Relaxed point defects in Na2W2O7 (Cmce)

Each is one defect in a periodic cell, named by the atoms that it adds and removes. Nearby atoms may have rearranged, and its site needn't be the most stable one. Unless it was free, the lattice is the bulk crystal's, which may come from another functional.

F in place of one O atom (FNa24O83W24, charge -1), loosely relaxed in r2SCAN:
132
Lattice="0 11.8778 0 -10.8225 5.9389 0 0 0 14.7387" pbc="T T T"
Na -1.792 5.927 0.027
Na -5.364 5.963 0.005
Na -8.992 11.884 0.006
Na -1.773 11.896 0.031
O -7.218 13.541 0.021
O -10.782 16.173 0
O -10.71 7.608 0.134
Na -8.972 5.989 0.167
O -3.574 10.423 0.322
O -7.195 4.498 0.377
O -10.773 10.418 0.487
W -3.572 8.889 1.184
W -7.218 14.843 1.234
W -10.765 8.896 1.362
O -5.061 8.741 2.174
O -1.47 2.801 2.302
Na -3.609 3.948 2.31
O -4.935 5.924 2.268
O -2.125 8.747 2.266
Na -7.131 9.854 2.293
O -5.766 11.846 2.33
O -1.531 11.806 2.348
O -8.688 11.861 2.337
O -8.69 14.715 2.273
O -5.76 14.691 2.286
O -2.108 5.895 2.368
F -9.309 6.023 2.435
Na -10.79 15.937 2.365
O -9.34 8.813 2.489
O -7.185 7.291 3.054
O -0.006 7.506 3.217
O -3.639 13.412 3.22
W -5.439 6.939 3.62
W -1.806 1.015 3.699
W -1.827 7.024 3.669
W -9.041 12.945 3.66
W -5.415 12.925 3.662
W -8.904 7.256 4.035
O -0.077 1.438 4.148
O -3.606 7.484 4.106
O -7.234 13.388 4.123
O -5.706 5.764 4.896
O -5.857 8.613 4.88
O -9.419 11.829 4.947
O -1.484 5.94 5.002
Na -3.704 9.804 5.033
O -5.081 11.8 4.954
O -2.209 11.784 4.992
Na -7.224 15.806 5.047
O -2.199 2.784 5.094
Na -0.171 3.999 5.107
O -8.673 5.895 5.074
O -1.469 8.759 5.09
O -5.127 14.631 5.108
O -9.354 14.679 5.088
O -9.173 8.63 5.487
W -7.359 8.72 5.97
W -3.658 2.921 6.143
W -0.002 8.887 6.13
O -7.288 10.393 6.571
O -3.646 4.455 7.001
O -0.002 10.413 7.001
Na -5.437 5.938 7.282
O -7.175 7.558 7.307
O -0.006 7.575 7.331
Na -9.023 11.804 7.278
Na -5.491 11.79 7.275
Na -1.85 11.861 7.328
O -3.643 13.492 7.348
O -7.216 4.243 7.397
O -0.098 4.296 7.431
Na -9.031 5.935 7.416
Na -1.825 5.94 7.354
O -3.632 10.195 7.385
O -0.052 1.438 7.816
O -3.607 7.372 7.801
O -7.237 13.285 7.819
W -0.03 2.991 8.629
W -3.609 8.923 8.62
W -7.22 14.845 8.629
Na -3.617 2 9.636
Na -7.208 7.953 9.594
O -9.357 9.107 9.638
Na -10.815 13.894 9.628
O -1.471 3.134 9.712
O -5.765 5.969 9.724
O -1.456 5.989 9.748
O -5.069 9.079 9.676
O -2.139 9.1 9.663
O -9.369 11.931 9.725
O -5.053 11.91 9.714
O -2.152 11.934 9.746
O -8.681 15.037 9.677
O -5.756 15.009 9.679
O -8.663 6.009 9.774
O -3.603 4.43 10.586
O -7.208 10.377 10.56
O -10.815 16.327 10.594
W -5.407 4.889 11.046
W -9.013 10.832 11.032
W -5.405 10.831 11.039
W -1.799 4.886 11.057
W -1.795 10.845 11.061
W -9.013 16.779 11.08
O -7.209 4.44 11.534
O -10.811 10.385 11.523
O -3.6 10.388 11.521
O -5.053 6.006 12.34
O -8.653 11.929 12.343
O -5.762 11.946 12.335
O -5.065 3.16 12.446
O -9.365 5.988 12.397
O -2.15 5.982 12.37
Na -3.581 7.964 12.434
O -8.672 9.089 12.42
O -5.737 9.109 12.432
O -1.446 11.954 12.366
O -9.351 15.036 12.45
O -2.122 3.153 12.459
Na -10.797 7.96 12.535
O -1.452 9.122 12.464
Na -7.208 13.905 12.455
W -3.597 2.996 13.493
W -7.208 8.939 13.471
W -10.808 14.89 13.51
O -7.195 7.393 14.296
O -10.81 13.334 14.321
O -3.601 13.329 14.325
O -3.591 4.283 14.71
O -3.54 7.587 14.71
O -7.223 10.223 14.697
Na -5.407 11.876 14.735

F in place of one O atom (FNa24O83W24, atomic moments summing to 1 μB), relaxed in r2SCAN:
132
Lattice="0 11.8778 0 -10.8225 5.9389 0 0 0 14.7387" pbc="T T T"
Na -5.395 5.935 0.012
Na -1.81 5.933 0.009
O -10.81 7.576 0.025
O -3.608 7.586 0.021
Na -5.419 11.883 0
O -7.228 13.538 0.023
O -7.225 4.495 0.419
O -10.814 10.404 0.412
O -3.605 10.417 0.399
W -3.6 8.877 1.24
W -7.228 14.825 1.248
W -10.821 8.861 1.25
O -1.484 2.767 2.258
Na -3.609 3.911 2.29
F -9.405 5.924 2.339
O -9.359 8.699 2.312
O -5.063 8.725 2.292
O -2.128 8.712 2.276
Na -7.198 9.862 2.252
Na -0.021 9.858 2.307
O -8.693 14.671 2.296
O -5.763 14.661 2.292
O -5.01 5.856 2.363
O -2.134 5.869 2.379
O -8.672 11.82 2.37
O -5.774 11.818 2.367
O -1.49 11.788 2.361
O -7.177 7.413 3.178
O -10.82 13.382 3.224
O -3.628 13.383 3.209
W -1.818 1.016 3.675
W -5.409 6.966 3.656
W -1.807 6.978 3.686
W -9.023 12.915 3.684
W -5.418 12.916 3.678
W -8.989 7.137 3.847
O -0.069 1.513 4.145
O -3.596 7.45 4.141
O -7.224 13.379 4.146
O -8.693 5.881 4.992
O -5.758 5.882 4.983
O -1.457 5.887 5.004
O -9.366 11.809 4.993
O -5.077 11.813 4.989
O -2.176 11.799 4.99
O -2.176 2.787 5.066
Na -0.071 3.953 5.085
O -8.707 8.728 5.102
O -5.737 8.726 5.107
O -1.46 8.726 5.076
Na -3.597 9.857 5.071
O -9.352 14.656 5.085
O -5.097 14.65 5.086
Na -7.202 15.786 5.071
W -3.627 2.941 6.124
W -7.194 8.888 6.14
W -10.821 14.819 6.126
O -3.616 4.485 6.961
O -7.19 10.423 6.978
O -10.821 16.363 6.963
O -7.205 7.596 7.349
O -0.003 7.59 7.347
O -3.608 13.528 7.346
O -7.217 4.286 7.392
Na -9.017 5.912 7.411
Na -5.414 5.936 7.357
Na -1.801 5.939 7.375
O -10.819 10.225 7.396
O -3.601 10.221 7.397
Na -9.036 11.888 7.37
Na -5.378 11.89 7.368
Na -1.815 11.883 7.354
O -10.813 7.393 7.778
O -3.607 7.391 7.79
O -7.212 13.329 7.78
W -10.818 8.935 8.617
W -3.602 8.936 8.622
W -7.212 14.874 8.615
Na -3.602 2.025 9.656
O -5.745 3.158 9.658
O -1.461 3.155 9.663
O -5.762 5.994 9.741
O -1.449 5.995 9.745
Na -7.208 7.958 9.679
O -9.349 9.097 9.657
O -5.072 9.099 9.663
O -2.138 9.094 9.672
O -9.368 11.937 9.741
O -5.055 11.939 9.742
O -2.147 11.935 9.739
Na -10.82 13.901 9.661
O -8.677 15.035 9.662
O -8.665 5.997 9.751
O -3.603 4.444 10.583
O -7.211 10.385 10.579
O -10.818 16.318 10.586
W -9.015 10.837 11.05
W -5.407 4.896 11.052
W -1.799 4.897 11.055
W -5.407 10.84 11.052
W -1.799 10.84 11.053
W -9.015 16.772 11.06
O -7.211 4.439 11.523
O -10.817 10.379 11.521
O -3.603 10.388 11.522
O -5.07 3.155 12.436
O -2.136 3.156 12.438
O -9.365 5.991 12.371
O -5.059 5.994 12.363
O -2.149 5.996 12.366
Na -10.82 7.963 12.449
O -8.675 9.09 12.43
O -5.743 9.094 12.431
O -8.665 11.934 12.361
O -5.762 11.936 12.363
O -1.447 11.942 12.36
Na -7.213 13.901 12.448
O -9.354 15.032 12.443
Na -3.601 7.962 12.451
O -1.462 9.108 12.457
W -3.604 2.994 13.483
W -7.209 8.935 13.477
W -10.815 14.879 13.497
O -7.209 7.394 14.318
O -10.821 13.332 14.327
O -3.605 13.327 14.316
O -3.604 4.281 14.705
Na -9.019 5.949 14.735
O -7.212 10.228 14.694
Na -9.01 11.875 14.734
Na -1.795 11.873 14.733
O -10.8 16.165 14.723
